Relaxed structures from a DFT study of Cu on In's site in free-standing monolayer InSe

They can include metastable forms and reference structures, such as a clean host or a free molecule. Learned potentials proposed many of the starting structures, and made any amorphous part.

A slab (CuIn71Se72, charge -1, net moment 1 μB), relaxed in rev-vdW-DF2:
144
Lattice="24.2958 0 0 -12.1479 21.0408 0 0 0 21" pbc="T T F"
Se 4.045 2.336 7.787
Se 8.094 2.336 7.801
Se 12.148 2.339 7.791
Se 16.201 2.336 7.801
Se 20.251 2.337 7.787
Se -2.019 5.842 7.789
Se 2.02 5.842 7.789
Se 6.069 5.843 7.801
Se 10.122 5.844 7.793
Se 14.174 5.844 7.792
Se 18.226 5.843 7.801
Se -4.049 9.349 7.795
Se 0 9.345 7.803
Se 4.049 9.35 7.796
Se 8.099 9.351 7.792
Se 12.148 9.354 7.793
Se 16.197 9.352 7.792
Se -6.075 12.859 7.795
Se -2.024 12.858 7.794
Se 2.025 12.858 7.793
Se 6.075 12.859 7.795
Se 10.123 12.863 7.801
Se 14.173 12.863 7.801
Se -8.098 16.37 7.787
Se -4.054 16.368 7.802
Se 0 16.365 7.793
Se 4.055 16.368 7.803
Se 8.099 16.37 7.787
Se 12.148 16.369 7.785
Se -6.078 19.869 7.786
Se -2.026 19.873 7.795
Se 2.026 19.873 7.795
Se 6.079 19.869 7.787
Se 0 2.252 7.984
Se -10.196 19.915 7.98
Se 10.197 19.915 7.981
In 4.061 0.009 9.119
In 12.148 -0.001 9.08
In 20.235 0.01 9.118
In 2.039 3.512 9.12
In 6.053 3.495 9.087
In 10.119 3.503 9.081
In 14.176 3.503 9.081
In 18.242 3.496 9.086
In 22.257 3.512 9.121
In -4.034 7.005 9.086
In 0 6.997 9.094
In 4.035 7.005 9.086
In 8.093 7.012 9.081
In 12.148 7.014 9.079
In 16.203 7.012 9.081
In -6.073 10.521 9.081
In -2.024 10.518 9.084
In 2.025 10.518 9.084
In 6.073 10.521 9.081
In 10.122 10.526 9.082
In 14.174 10.526 9.081
In -8.098 14.044 9.085
In -4.051 14.028 9.083
In 0 14.027 9.082
In 4.051 14.028 9.084
In 8.098 14.044 9.086
In 12.148 14.051 9.086
In -6.088 17.542 9.091
In -2.026 17.535 9.083
In 2.027 17.535 9.083
In 6.089 17.542 9.092
In 10.126 17.519 9.117
In 14.169 17.519 9.117
In -4.063 21.032 9.085
In 4.063 21.032 9.085
In 0 -0.001 9.575
In 4.031 0.001 11.917
In 12.148 -0.001 11.886
In 20.267 0.002 11.917
In -2.014 3.487 11.92
In 2.013 3.488 11.919
In 6.051 3.494 11.895
In 10.119 3.503 11.886
In 14.176 3.503 11.886
In 18.244 3.494 11.894
In -4.032 7.005 11.894
In 0 6.995 11.905
In 4.032 7.005 11.894
In 8.093 7.012 11.886
In 12.148 7.014 11.886
In 16.202 7.012 11.886
In -6.073 10.521 11.886
In -2.025 10.519 11.889
In 2.025 10.519 11.889
In 6.073 10.521 11.887
In 10.122 10.526 11.887
In 14.174 10.526 11.887
In -8.098 14.046 11.893
In -4.051 14.028 11.889
In 0 14.027 11.888
In 4.051 14.028 11.889
In 8.098 14.046 11.894
In 12.148 14.054 11.894
In -6.09 17.543 11.902
In -2.026 17.535 11.888
In 2.026 17.535 11.889
In 6.09 17.543 11.903
In -10.135 17.551 11.916
In 10.134 17.553 11.916
In -4.065 21.031 11.893
In 4.065 21.03 11.893
Cu 0.001 0 12.205
Se -10.196 19.914 13.048
Se 10.196 19.915 13.05
Se 0 2.253 13.055
Se 4.057 2.342 13.215
Se 8.099 2.336 13.172
Se 12.148 2.338 13.175
Se 16.197 2.336 13.172
Se 20.237 2.342 13.215
Se 6.073 5.845 13.173
Se 10.123 5.844 13.173
Se 14.173 5.844 13.173
Se 18.222 5.846 13.172
Se -2.026 5.855 13.203
Se 2.026 5.854 13.204
Se -4.051 9.354 13.176
Se 0 9.353 13.175
Se 4.051 9.354 13.176
Se 8.099 9.351 13.175
Se 12.148 9.352 13.173
Se 16.197 9.351 13.175
Se -6.073 12.855 13.175
Se -2.024 12.859 13.177
Se 2.024 12.859 13.177
Se 6.073 12.856 13.176
Se 10.122 12.859 13.172
Se 14.174 12.859 13.172
Se -8.091 16.36 13.201
Se -4.048 16.364 13.173
Se 0 16.364 13.177
Se 4.048 16.364 13.173
Se 8.092 16.36 13.202
Se 12.148 16.357 13.214
Se -6.064 19.868 13.202
Se -2.022 19.872 13.175
Se 2.022 19.873 13.175
Se 6.065 19.868 13.202

A slab (CuIn71Se72, charge -2), relaxed in rev-vdW-DF2:
144
Lattice="24.2958 0 0 -12.1479 21.0408 0 0 0 21" pbc="T T F"
Se 0 2.27 7.809
Se 4.033 2.328 7.807
Se 8.09 2.334 7.804
Se 12.148 2.336 7.803
Se 16.205 2.334 7.803
Se 20.263 2.328 7.805
Se -2.021 5.833 7.808
Se 2.021 5.834 7.808
Se 6.067 5.839 7.804
Se 10.12 5.843 7.801
Se 14.174 5.843 7.799
Se 18.228 5.839 7.802
Se -4.048 9.348 7.806
Se 0 9.348 7.809
Se 4.048 9.348 7.808
Se 8.097 9.352 7.803
Se 12.147 9.354 7.8
Se 16.198 9.352 7.802
Se -6.076 12.861 7.806
Se -2.025 12.858 7.81
Se 2.025 12.858 7.81
Se 6.076 12.861 7.808
Se 10.124 12.867 7.804
Se 14.171 12.867 7.803
Se -8.107 16.374 7.809
Se -4.052 16.367 7.809
Se 0 16.365 7.81
Se 4.052 16.366 7.81
Se 8.106 16.374 7.808
Se 12.148 16.385 7.806
Se -10.182 19.906 7.811
Se -6.086 19.874 7.808
Se -2.028 19.872 7.808
Se 2.028 19.872 7.807
Se 6.085 19.873 7.808
Se 10.181 19.906 7.812
In -1.961 3.455 9.097
In 1.96 3.456 9.098
In 6.036 3.485 9.089
In 10.111 3.498 9.086
In 14.184 3.498 9.086
In 18.259 3.485 9.087
In -4.03 6.995 9.093
In 0 6.991 9.098
In 4.029 6.995 9.095
In 8.085 7.008 9.087
In 12.148 7.014 9.083
In 16.21 7.007 9.085
In -6.069 10.523 9.089
In -2.022 10.513 9.095
In 2.022 10.514 9.096
In 6.069 10.523 9.092
In 10.122 10.535 9.086
In 14.174 10.535 9.085
In -4.054 14.032 9.095
In 0 14.027 9.096
In 4.054 14.032 9.096
In -8.105 14.054 9.094
In 8.104 14.054 9.095
In 12.148 14.071 9.089
In -6.093 17.545 9.099
In -2.032 17.535 9.095
In 2.031 17.535 9.096
In 6.093 17.545 9.099
In -10.135 17.616 9.099
In 10.134 17.615 9.1
In -8.175 21.01 9.1
In -4.075 21.032 9.095
In 0 21.035 9.091
In 4.075 21.032 9.094
In 8.173 21.011 9.099
In 0 0.001 9.582
In -1.935 3.421 11.911
In 1.935 3.421 11.911
In 6.034 3.483 11.893
In 10.111 3.498 11.892
In 14.185 3.498 11.891
In 18.263 3.483 11.891
In -4.024 6.99 11.899
In 0 6.984 11.908
In 4.024 6.989 11.901
In 8.084 7.007 11.892
In 12.148 7.014 11.888
In 16.211 7.007 11.89
In -6.069 10.523 11.895
In -2.023 10.512 11.901
In 2.022 10.512 11.902
In 6.069 10.522 11.897
In 10.122 10.536 11.892
In 14.174 10.536 11.891
In -4.055 14.033 11.901
In -0.001 14.027 11.903
In 4.055 14.032 11.902
In -8.107 14.06 11.899
In 8.106 14.061 11.901
In 12.148 14.075 11.893
In -6.099 17.548 11.908
In -2.033 17.536 11.902
In 2.032 17.536 11.902
In 6.099 17.548 11.909
In -10.152 17.655 11.912
In 10.152 17.654 11.913
In -8.217 21.005 11.913
In -4.082 21.031 11.901
In 0 21.035 11.896
In 4.081 21.031 11.9
In 8.216 21.006 11.912
Cu 12.149 21.035 12.17
Se 0 2.228 13.195
Se 4.035 2.33 13.182
Se 8.091 2.339 13.18
Se 12.148 2.34 13.177
Se 16.205 2.339 13.178
Se 20.26 2.33 13.182
Se -2.023 5.825 13.184
Se 2.021 5.825 13.185
Se 6.071 5.838 13.18
Se 10.122 5.844 13.174
Se 14.173 5.844 13.174
Se 18.224 5.838 13.177
Se -4.051 9.346 13.182
Se -0.001 9.347 13.187
Se 4.051 9.346 13.183
Se 8.101 9.35 13.178
Se 12.148 9.352 13.174
Se 16.195 9.35 13.176
Se -6.079 12.858 13.182
Se -2.027 12.857 13.186
Se 2.026 12.857 13.187
Se 6.079 12.858 13.184
Se 10.128 12.864 13.179
Se 14.168 12.864 13.179
Se -8.113 16.375 13.184
Se -4.052 16.366 13.187
Se 0 16.366 13.187
Se 4.052 16.366 13.187
Se 8.113 16.376 13.186
Se 12.148 16.382 13.183
Se -10.215 19.925 13.201
Se -6.091 19.878 13.186
Se -2.028 19.876 13.183
Se 2.027 19.876 13.183
Se 6.09 19.879 13.185
Se 10.214 19.925 13.199
